Relaxed surfaces of Pr2Co2Si2I (P-4m2)

Miller indices refer to the conventional cell with roughly a = 4.0 Å, c = 10.1 Å. A slab's termination, or an adsorbate's site, needn't be the most stable one. Unless it was free, the lattice is the bulk crystal's, which may come from another functional.

A (001) slab (8 Co, 4 I, 8 Pr and 8 Si atoms), relaxed in r2SCAN with the first 12 atoms held:
28
Lattice="5.6124 0 0 0 5.693 0 0 0 33.0994" pbc="T T F"
Pr 1.403 1.423 12.481
Pr 4.209 4.27 12.481
I 0 0 15.194
I 2.806 2.847 15.194
Pr 4.209 1.423 17.906
Pr 1.403 4.27 17.906
Si 1.403 1.423 19.137
Si 4.209 4.27 19.137
Co 0 0 20.256
Co 2.806 0 20.256
Co 0 2.847 20.256
Co 2.806 2.847 20.256
Pr 4.209 1.423 7.894
Pr 1.403 4.27 7.894
Si 1.403 1.423 8.996
Si 4.209 4.27 8.996
Co 0 0 10.129
Co 2.806 0 10.139
Co 0 2.847 10.139
Co 2.806 2.847 10.129
Si 4.209 1.423 11.268
Si 1.403 4.27 11.268
Si 4.209 1.423 21.339
Si 1.403 4.27 21.339
Pr 1.403 1.423 22.736
Pr 4.209 4.27 22.736
I 0 0 25.153
I 2.806 2.847 25.153
